Relaxed structures: Pm-3m Ti3AlC(110) on Pnma Ni2Si(001)

3 cells of Ti3AlC(110) on 4 of Ni2Si(001), with [1-11] along [010]; the film is strained by +2.6% and −3.6% in the plane and +0.5% along its normal. The learned potential PET-MAD placed the film on the substrate, for up to three pairs of terminations. DFT then relaxed up to 6 Å on each side of the interface, with the rest of the substrate held and the rest of the film rigid, and the same atoms of each slab alone.

The interface (12 Al, 12 C, 64 Ni, 32 Si and 36 Ti atoms), relaxed in r2SCAN+rVV10:
156
Lattice="7.396 0 0 0 9.8257 0 0 0 38.4" pbc="T T F"
Ni 0.925 1.605 6.887
Ni 4.623 1.605 6.887
Ni 0.925 6.518 6.887
Ni 4.623 6.518 6.887
Si 0.925 3.96 7.096
Si 4.623 3.96 7.096
Si 0.925 8.873 7.096
Si 4.623 8.873 7.096
Ni 2.772 0.251 7.826
Ni 6.47 0.251 7.826
Ni 2.772 5.164 7.826
Ni 6.47 5.164 7.826
Ni 2.773 2.745 8.189
Ni 6.471 2.745 8.189
Ni 2.773 7.658 8.189
Ni 6.471 7.658 8.189
Si 0.926 1.534 9.055
Si 4.624 1.534 9.055
Si 0.926 6.447 9.055
Si 4.624 6.447 9.055
Ni 0.924 4.099 9.396
Ni 4.622 4.099 9.396
Ni 0.924 9.011 9.396
Ni 4.622 9.011 9.396
Ni 2.775 0.856 10.228
Ni 6.473 0.856 10.228
Ni 2.775 5.769 10.228
Ni 6.473 5.769 10.228
Si 2.775 3.449 10.558
Si 6.473 3.449 10.558
Si 2.775 8.362 10.558
Si 6.473 8.362 10.558
Ni 0.925 2.253 11.28
Ni 4.623 2.253 11.28
Ni 0.925 7.166 11.28
Ni 4.623 7.166 11.28
Ni 0.924 4.702 11.843
Ni 4.622 4.702 11.843
Ni 0.924 9.615 11.843
Ni 4.622 9.615 11.843
Si 2.773 1.026 12.489
Si 6.471 1.026 12.489
Si 2.773 5.939 12.489
Si 6.471 5.939 12.489
Ni 2.773 3.296 12.869
Ni 6.471 3.296 12.869
Ni 2.773 8.209 12.869
Ni 6.471 8.209 12.869
Ni 0.924 1.616 13.706
Ni 4.622 1.616 13.706
Ni 0.924 6.529 13.706
Ni 4.622 6.529 13.706
Si 0.924 3.886 14.086
Si 4.622 3.886 14.086
Si 0.924 8.799 14.086
Si 4.622 8.799 14.086
Ni 2.786 0.218 14.741
Ni 6.465 0.203 14.688
Ni 2.785 5.128 14.739
Ni 6.462 5.114 14.697
Ni 6.466 7.583 15.348
Ni 2.768 2.677 15.367
Ni 6.46 2.668 15.367
Ni 2.752 7.591 15.364
Si 0.94 1.358 15.93
Si 0.937 6.259 15.911
Si 4.589 1.441 16.01
Si 4.577 6.383 16.01
Ni 0.921 4.067 16.357
Ni 4.607 4.058 16.394
Ni 4.615 8.937 16.388
Ni 0.913 8.982 16.353
Ni 6.425 0.78 17.088
Ni 6.409 5.755 17.098
Ni 2.8 0.881 17.274
Ni 2.804 5.774 17.273
Si 2.776 3.493 17.704
Si 6.436 3.543 17.71
Si 2.771 8.416 17.713
Si 6.427 8.409 17.789
Ni 0.88 2.224 18.013
Ni 0.897 7.12 17.96
Ni 4.571 2.279 18.468
Ni 4.555 7.188 18.504
Ni 1.031 4.62 18.836
Ni 4.509 4.767 18.837
Ni 0.978 9.548 18.817
Ni 4.527 9.678 18.77
Si 6.568 1.198 19.222
Si 6.569 5.976 19.262
Si 2.753 1.034 19.732
Si 2.723 6.021 19.783
Ni 6.214 3.536 20.077
Ni 6.008 8.533 20.227
Ni 0.807 7.313 20.282
Ni 0.959 2.38 20.395
Ti 3.214 3.545 20.766
Ti 2.996 8.462 20.893
Ti 5.054 1.423 21.116
Ti 0.366 0.046 21.213
Ti 5.147 6.421 21.186
Ti 0.53 4.909 21.279
Ti 2.662 1.025 22.461
C 4.013 2.571 22.506
Ti 5.387 4.055 22.642
Al 2.824 5.838 22.615
C 6.522 5.774 22.614
Ti 0.357 7.441 22.648
C 1.688 9.033 22.551
Al 5.329 8.972 22.64
Al 0.267 2.514 22.676
Ti 2.818 3.4 24.009
Ti 2.912 8.305 24.03
Ti 0.376 0.057 24.055
Ti 5.174 1.604 24.055
Ti 0.396 5.01 24.094
Ti 5.284 6.552 24.11
Al 2.817 0.888 25.515
C 6.511 0.879 25.519
Ti 0.346 2.518 25.541
C 1.603 4.142 25.547
Al 5.281 4.119 25.534
Al 0.381 7.437 25.539
C 4.051 7.431 25.542
Ti 2.832 5.792 25.584
Ti 5.318 9.04 25.599
Ti 0.365 0.06 27.01
Ti 5.29 1.686 27.014
Ti 2.83 3.336 27.01
Ti 0.359 4.961 27.014
Ti 5.295 6.611 27.01
Ti 2.824 8.236 27.014
Ti 2.827 0.873 28.412
Ti 5.292 4.148 28.412
Ti 0.361 7.423 28.412
Al 0.36 2.514 28.509
C 4.058 2.512 28.484
Al 2.826 5.789 28.509
C 6.523 5.787 28.484
C 1.592 9.062 28.484
Al 5.291 9.064 28.509
Ti 0.404 0.056 30.02
Ti 5.252 1.692 30.019
Ti 2.869 3.331 30.02
Ti 0.321 4.967 30.019
Ti 5.335 6.606 30.02
Ti 2.787 8.242 30.019
Al 2.829 0.873 31.223
Al 5.294 4.148 31.223
Al 0.363 7.424 31.223
C 6.528 0.877 31.358
C 1.597 4.153 31.358
C 4.062 7.428 31.358
Ti 0.37 2.514 31.567
Ti 2.835 5.789 31.567
Ti 5.301 9.064 31.567

The strained slab of Pm-3m Ti3AlC(110) alone (12 Al, 12 C and 36 Ti atoms), relaxed in r2SCAN+rVV10:
60
Lattice="7.396 0 0 0 9.8257 0 0 0 24" pbc="T T F"
Ti 0.286 0.014 6.845
Ti 5.333 1.716 6.846
Ti 2.752 3.289 6.845
Ti 0.403 4.992 6.846
Ti 5.217 6.565 6.845
Ti 2.868 8.267 6.846
Al 0.345 2.503 8.168
C 4.042 2.503 8.162
Al 2.81 5.778 8.168
C 6.508 5.778 8.162
C 1.577 9.053 8.162
Al 5.276 9.053 8.168
Ti 2.81 0.865 8.326
Ti 5.275 4.14 8.326
Ti 0.344 7.415 8.326
Ti 0.341 0.036 9.678
Ti 5.279 1.694 9.679
Ti 2.806 3.311 9.678
Ti 0.348 4.969 9.679
Ti 5.271 6.587 9.678
Ti 2.814 8.245 9.679
Al 2.81 0.864 11.156
C 6.508 0.866 11.161
Ti 0.346 2.502 11.172
C 1.577 4.141 11.161
Al 5.276 4.14 11.156
Ti 2.811 5.777 11.172
Al 0.345 7.415 11.156
C 4.043 7.416 11.161
Ti 5.277 9.053 11.172
Ti 0.349 0.051 12.628
Ti 5.274 1.677 12.633
Ti 2.814 3.327 12.628
Ti 0.343 4.952 12.633
Ti 5.28 6.602 12.628
Ti 2.808 8.227 12.633
Ti 2.811 0.864 14.031
Ti 5.276 4.139 14.031
Ti 0.346 7.415 14.031
Al 0.344 2.505 14.128
C 4.042 2.503 14.103
Al 2.81 5.78 14.128
C 6.507 5.778 14.103
C 1.577 9.053 14.103
Al 5.275 9.055 14.128
Ti 0.388 0.047 15.639
Ti 5.236 1.683 15.638
Ti 2.854 3.322 15.639
Ti 0.306 4.958 15.638
Ti 5.319 6.598 15.639
Ti 2.771 8.233 15.638
Al 2.813 0.864 16.842
Al 5.278 4.139 16.842
Al 0.348 7.415 16.842
C 6.512 0.869 16.977
C 1.581 4.144 16.977
C 4.046 7.419 16.977
Ti 0.354 2.505 17.186
Ti 2.82 5.78 17.186
Ti 5.285 9.055 17.186

The interface (12 Al, 12 C, 64 Ni, 32 Si and 36 Ti atoms), relaxed in r2SCAN+rVV10:
156
Lattice="7.396 0 0 0 9.8257 0 0 0 38.4" pbc="T T F"
Ni 0.923 4.707 6.805
Ni 4.621 4.707 6.805
Ni 0.923 9.62 6.805
Ni 4.621 9.62 6.805
Si 2.772 0.964 7.289
Si 6.47 0.964 7.289
Si 2.772 5.877 7.289
Si 6.47 5.877 7.289
Ni 2.771 3.278 7.668
Ni 6.469 3.278 7.668
Ni 2.771 8.191 7.668
Ni 6.469 8.191 7.668
Ni 0.923 1.688 8.462
Ni 4.621 1.688 8.462
Ni 0.923 6.601 8.462
Ni 4.621 6.601 8.462
Si 0.924 3.917 8.888
Si 4.622 3.917 8.888
Si 0.924 8.83 8.888
Si 4.622 8.83 8.888
Ni 2.771 0.258 9.577
Ni 6.469 0.258 9.577
Ni 2.771 5.171 9.577
Ni 6.469 5.171 9.577
Ni 2.772 2.707 10.129
Ni 6.47 2.707 10.129
Ni 2.772 7.62 10.129
Ni 6.47 7.62 10.129
Si 0.924 1.476 10.767
Si 4.622 1.476 10.767
Si 0.924 6.389 10.767
Si 4.622 6.389 10.767
Ni 0.923 4.104 11.161
Ni 4.621 4.104 11.161
Ni 0.923 9.017 11.161
Ni 4.621 9.017 11.161
Ni 2.773 0.84 11.994
Ni 6.471 0.84 11.994
Ni 2.773 5.753 11.994
Ni 6.471 5.753 11.994
Si 2.773 3.483 12.374
Si 6.471 3.483 12.374
Si 2.773 8.396 12.374
Si 6.471 8.396 12.374
Ni 0.924 2.246 13.021
Ni 4.622 2.246 13.021
Ni 0.924 7.159 13.021
Ni 4.622 7.159 13.021
Ni 0.924 4.702 13.628
Ni 4.622 4.702 13.628
Ni 0.924 9.615 13.628
Ni 4.622 9.615 13.628
Si 2.773 1.026 14.275
Si 6.471 1.026 14.275
Si 2.773 5.939 14.275
Si 6.471 5.939 14.275
Ni 6.473 3.302 14.642
Ni 2.779 8.214 14.649
Ni 2.774 3.3 14.651
Ni 6.467 8.211 14.654
Ni 0.936 1.62 15.504
Ni 4.625 1.618 15.476
Ni 0.924 6.535 15.477
Ni 4.621 6.535 15.498
Si 0.927 3.888 15.876
Si 4.625 3.88 15.886
Si 0.925 8.795 15.869
Si 4.624 8.792 15.889
Ni 2.782 0.218 16.507
Ni 6.467 0.215 16.517
Ni 2.779 5.125 16.512
Ni 6.467 5.133 16.52
Ni 2.837 2.668 17.137
Ni 6.471 2.681 17.081
Ni 2.719 7.57 17.12
Ni 6.496 7.587 17.151
Si 4.662 1.376 17.728
Si 0.904 6.217 17.72
Si 0.952 1.513 17.808
Si 4.615 6.375 17.786
Ni 0.922 9.12 18.123
Ni 0.98 4.011 18.175
Ni 4.628 4.129 18.18
Ni 4.582 8.968 18.185
Ni 2.808 0.805 19.016
Ni 6.521 0.91 19.037
Ni 2.744 5.734 19.054
Ni 6.436 5.71 19.069
Si 6.499 3.413 19.318
Si 2.719 8.303 19.359
Si 6.445 8.507 19.372
Si 2.842 3.48 19.462
Ni 0.838 7.225 19.74
Ni 4.593 2.138 19.902
Ni 1.071 2.295 20.033
Ni 4.532 7.049 20.031
Ti 0.929 4.921 20.838
Ti 1.268 0.023 20.951
Ti 4.717 4.456 21.035
Ti 4.404 9.371 20.968
Ti 6.513 2.035 21.459
Ti 6.502 7.039 21.464
Ti 2.109 7.585 22.008
Ti 3.863 1.592 22.547
C 2.878 9.535 22.457
C 0.601 6.219 22.579
Al 1.432 2.919 22.696
C 5.28 3.122 22.655
Al 6.515 9.507 22.842
Al 4.371 6.336 22.89
Ti 6.665 4.64 23.001
Ti 1.511 0.389 23.98
Ti 1.894 5.51 24.004
Ti 4.157 8.779 24.041
Ti 4.108 3.832 24.158
Ti 6.853 7.152 24.243
Ti 6.393 2.111 24.255
Ti 1.619 3.01 25.535
C 0.453 1.334 25.573
Al 4.056 1.336 25.586
C 2.882 4.64 25.628
Al 1.744 7.909 25.628
C 5.371 7.92 25.569
Al 6.615 4.631 25.683
Ti 4.219 6.238 25.677
Ti 6.605 9.54 25.73
Ti 1.672 0.542 27.082
Ti 6.596 2.168 27.087
Ti 4.137 3.818 27.082
Ti 1.666 5.443 27.087
Ti 6.602 7.093 27.082
Ti 4.131 8.718 27.087
Ti 4.134 1.355 28.485
Ti 6.599 4.63 28.485
Ti 1.668 7.905 28.485
Al 1.667 2.996 28.582
C 5.365 2.994 28.556
C 0.434 6.269 28.556
Al 4.133 6.271 28.582
C 2.899 9.544 28.556
Al 6.598 9.546 28.582
Ti 1.711 0.538 30.093
Ti 6.559 2.174 30.092
Ti 4.176 3.813 30.093
Ti 1.628 5.449 30.092
Ti 6.642 7.088 30.093
Ti 4.094 8.725 30.092
Al 4.136 1.355 31.296
Al 6.601 4.63 31.296
Al 1.67 7.906 31.296
C 0.439 1.359 31.431
C 2.904 4.635 31.431
C 5.369 7.91 31.431
Ti 1.677 2.996 31.64
Ti 4.142 6.271 31.64
Ti 6.608 9.546 31.64

The interface (12 Al, 12 C, 64 Ni, 32 Si and 36 Ti atoms), relaxed in r2SCAN+rVV10:
156
Lattice="7.396 0 0 0 9.8257 0 0 0 38.4" pbc="T T F"
Ni 0.925 1.605 6.692
Ni 4.623 1.605 6.692
Ni 0.925 6.518 6.692
Ni 4.623 6.518 6.692
Si 0.925 3.96 6.901
Si 4.623 3.96 6.901
Si 0.925 8.873 6.901
Si 4.623 8.873 6.901
Ni 2.772 0.251 7.631
Ni 6.47 0.251 7.631
Ni 2.772 5.164 7.631
Ni 6.47 5.164 7.631
Ni 2.773 2.745 7.995
Ni 6.471 2.745 7.995
Ni 2.773 7.658 7.995
Ni 6.471 7.658 7.995
Si 0.926 1.534 8.86
Si 4.624 1.534 8.86
Si 0.926 6.447 8.86
Si 4.624 6.447 8.86
Ni 0.924 4.099 9.201
Ni 4.622 4.099 9.201
Ni 0.924 9.011 9.201
Ni 4.622 9.011 9.201
Ni 2.775 0.856 10.033
Ni 6.473 0.856 10.033
Ni 2.775 5.769 10.033
Ni 6.473 5.769 10.033
Si 2.775 3.449 10.363
Si 6.473 3.449 10.363
Si 2.775 8.362 10.363
Si 6.473 8.362 10.363
Ni 0.925 2.253 11.085
Ni 4.623 2.253 11.085
Ni 0.925 7.166 11.085
Ni 4.623 7.166 11.085
Ni 0.924 4.702 11.648
Ni 4.622 4.702 11.648
Ni 0.924 9.615 11.648
Ni 4.622 9.615 11.648
Si 2.773 1.026 12.294
Si 6.471 1.026 12.294
Si 2.773 5.939 12.294
Si 6.471 5.939 12.294
Ni 2.773 3.296 12.674
Ni 6.471 3.296 12.674
Ni 2.773 8.209 12.674
Ni 6.471 8.209 12.674
Ni 0.924 1.616 13.511
Ni 4.622 1.616 13.511
Ni 0.924 6.529 13.511
Ni 4.622 6.529 13.511
Si 0.924 3.886 13.891
Si 4.622 3.886 13.891
Si 0.924 8.799 13.891
Si 4.622 8.799 13.891
Ni 2.776 0.197 14.457
Ni 6.471 0.219 14.513
Ni 2.776 5.126 14.555
Ni 6.47 5.123 14.559
Ni 2.779 2.686 15.138
Ni 2.808 7.576 15.134
Ni 6.468 7.569 15.135
Ni 6.481 2.695 15.184
Si 0.899 1.394 15.767
Si 4.672 1.425 15.762
Si 4.626 6.336 15.801
Si 0.951 6.389 15.859
Ni 0.897 8.889 16.122
Ni 0.947 4.102 16.172
Ni 4.621 4.093 16.234
Ni 4.698 8.964 16.212
Ni 2.802 0.806 16.782
Ni 6.487 0.78 16.988
Ni 6.489 5.861 17.047
Ni 2.778 5.808 17.092
Si 2.794 8.363 17.328
Si 2.776 3.529 17.487
Si 6.478 3.577 17.49
Si 6.551 8.346 17.627
Ni 0.888 2.221 18.005
Ni 4.708 2.267 18.006
Ni 4.629 7.177 18.064
Ni 1.032 7.139 18.385
Ni 1.013 9.657 18.367
Ni 0.832 4.683 18.578
Ni 4.615 4.747 18.833
Ni 4.842 9.527 18.794
Si 2.961 1.072 18.895
Si 6.57 1.048 19.271
Si 6.59 6.09 19.365
Si 2.546 5.648 19.631
Ni 2.788 8.456 19.582
Ni 2.423 3.178 19.784
Ni 6.858 8.424 20.141
Ti 6.723 3.461 20.308
Ni 4.413 1.686 20.458
Ti 4.489 7.063 20.542
Ti 1.404 0.568 20.652
Ti 3.943 4.253 21.435
Ti 1.524 7.584 21.547
C 2.81 5.983 21.597
C 5.288 2.757 21.777
C 0.248 9.181 21.814
Al 3.803 9.353 21.775
Ti 6.319 0.944 21.858
Al 6.468 5.853 21.95
Al 1.389 2.75 22.041
Ti 3.824 1.904 23.131
Ti 6.306 8.299 23.104
Ti 1.485 5.157 23.15
Ti 3.946 6.722 23.232
Ti 6.39 3.503 23.314
Ti 1.376 0.221 23.368
C 2.736 1.078 24.718
Al 6.399 1.053 24.737
Al 3.965 4.332 24.702
C 0.28 4.357 24.711
Al 1.499 7.596 24.692
C 5.169 7.614 24.711
Ti 3.961 9.27 24.682
Ti 1.491 2.71 24.833
Ti 6.434 5.984 24.802
Ti 1.52 0.258 26.202
Ti 3.988 1.894 26.197
Ti 6.45 3.533 26.202
Ti 1.523 5.169 26.197
Ti 3.985 6.808 26.202
Ti 6.454 8.444 26.197
Ti 6.416 1.073 27.623
Ti 3.951 4.348 27.623
Ti 1.485 7.623 27.623
Al 1.476 2.674 27.685
C 5.201 2.722 27.671
Al 6.406 5.949 27.685
C 2.735 5.997 27.671
Al 3.941 9.224 27.685
C 0.27 9.272 27.671
Ti 3.902 1.845 29.043
Ti 1.437 5.12 29.043
Ti 6.367 8.395 29.043
Ti 1.399 0.208 29.278
Ti 6.329 3.483 29.278
Ti 3.864 6.758 29.278
Al 6.313 1.02 30.443
Al 3.847 4.295 30.443
Al 1.382 7.57 30.443
Ti 1.456 2.659 30.605
Ti 6.387 5.935 30.605
Ti 3.922 9.21 30.605
C 2.726 1.055 30.73
C 0.261 4.33 30.73
C 5.191 7.606 30.73
Ti 4.104 1.98 31.756
Ti 1.638 5.255 31.756
Ti 6.569 8.531 31.756

The strained slab of Pm-3m Ti3AlC(110) alone (12 Al, 12 C and 36 Ti atoms), relaxed in r2SCAN+rVV10:
60
Lattice="7.396 0 0 0 9.8257 0 0 0 25.6" pbc="T T F"
Ti 1.652 0.36 7.222
Ti 6.583 3.636 7.222
Ti 4.118 6.911 7.222
C 5.19 2.701 8.214
C 2.725 5.977 8.214
C 0.26 9.252 8.213
Ti 6.44 1.07 8.394
Ti 3.975 4.346 8.394
Ti 1.509 7.621 8.394
Al 1.391 2.671 8.557
Al 6.322 5.946 8.557
Al 3.857 9.221 8.557
Ti 3.902 1.87 9.701
Ti 1.437 5.145 9.702
Ti 6.368 8.42 9.701
Ti 1.438 0.223 9.934
Ti 6.369 3.498 9.934
Ti 3.903 6.774 9.934
C 2.769 1.098 11.315
Al 6.429 1.064 11.298
Al 3.964 4.339 11.298
C 0.303 4.373 11.315
Al 1.499 7.614 11.298
C 5.234 7.648 11.315
Ti 1.524 2.727 11.394
Ti 6.455 6.002 11.394
Ti 3.989 9.277 11.394
Ti 1.552 0.279 12.803
Ti 4.02 1.915 12.798
Ti 6.482 3.555 12.803
Ti 1.555 5.191 12.798
Ti 4.017 6.83 12.803
Ti 6.486 8.466 12.798
Ti 6.448 1.095 14.224
Ti 3.983 4.37 14.224
Ti 1.518 7.645 14.224
Al 1.508 2.696 14.286
C 5.233 2.744 14.271
C 2.767 6.019 14.271
Al 6.438 5.971 14.286
Al 3.973 9.246 14.286
C 0.302 9.294 14.271
Ti 3.934 1.867 15.644
Ti 1.469 5.142 15.644
Ti 6.399 8.417 15.644
Ti 1.431 0.23 15.879
Ti 6.361 3.505 15.879
Ti 3.896 6.78 15.879
Al 6.345 1.042 17.044
Al 3.879 4.317 17.044
Al 1.414 7.592 17.044
Ti 1.488 2.681 17.206
Ti 6.419 5.957 17.206
Ti 3.954 9.232 17.206
C 2.758 1.077 17.33
C 0.293 4.352 17.33
C 5.223 7.627 17.33
Ti 4.136 2.002 18.356
Ti 1.67 5.277 18.356
Ti 6.601 8.553 18.356
